Computed properties of TiVWFe9 (R3m)

TiVWFe9 was derived from TiVWCo9 (R3m; itself a constructed crystal) by replacing Co by Fe.

Structure relaxed by PBEsol in the program VASP. Relaxed separately: the machine-learned potential PET-OMat-S.

Computing times, on virtual CPUs of a shared Intel Xeon server
Method | k-points | One run
PBEsol (VASP) | 7×7×7 | not given
r2SCAN (VASP) | 7×7×7 | not given
MS-B86bl (VASP) | 7×7×7 | not given
PET-OMat-S | n/a | under 1 s on 1 CPU
PBEsol+DMFT (w2dynamics) | 8×8×8 | 16 min on 16 CPUs
One run is the wall time to compute the 12-atom cell from scratch, at fixed geometry with those k-points, plus any analysis of its bands, orbitals and charges, which differs between methods. DMFT's k-points and times are for primitive cells, which can have fewer atoms, and one run covers its bands and all the iterations of its loop.

The density of states is a broadened average over interpolated bands, and can be 20% or more from the value at the Fermi level itself. The spins were started parallel, and another order may lie lower.

The crystal is trigonal (R3m). Its primitive cell in POSCAR format:
TiVWFe9
1.0
2.9942 3.1482 2.5084
-2.9942 -3.1482 2.5084
5.4296 -3.1653 -2.5084
Ti V Fe W
1 1 9 1
Direct
0.004 0.0081 0.0121
0.2169 0.4338 0.6508
0.2307 0.9483 0.6659
0.7176 0.9483 0.6659
0.7176 0.4351 0.6659
0.0044 0.4983 0.9921
0.4938 0.4983 0.9921
0.4938 0.9877 0.9921
0.769 0.0545 0.3399
0.2855 0.0545 0.3399
0.2855 0.571 0.3399
0.7751 0.5502 0.3254

Formation energy (eV/atom): PBEsol gives −0.052, PET-OMat-S gives −0.016
Spin moment per atom (μB): PBEsol gives 0.53
Volume per atom (Å³): PBEsol gives 11.11, PET-OMat-S gives 11.49
Bulk modulus (GPa): PET-OMat-S gives 135
Density of states within 0.4 eV of E_F (states/eV per atom): PBEsol gives 1.40

It has no band gap in PBEsol, and the states at the Fermi level are mainly Fe d. Dynamical mean-field theory (PBEsol+DMFT in w2dynamics; U = 6.6 eV and J = 0.82 eV on Fe d; U = 3.7 eV and J = 0.57 eV on Ti d; U = 4.9 eV and J = 0.64 eV on V d) describes the paramagnet at 600 K. Such results depend on U and J. The paramagnet is a Fermi liquid. It has a mass enhancement of 1.8 and unscreened d moments of up to 0.7 μB.

At 0 K, PET-OMat-S finds no imaginary vibration in a supercell of 48 atoms.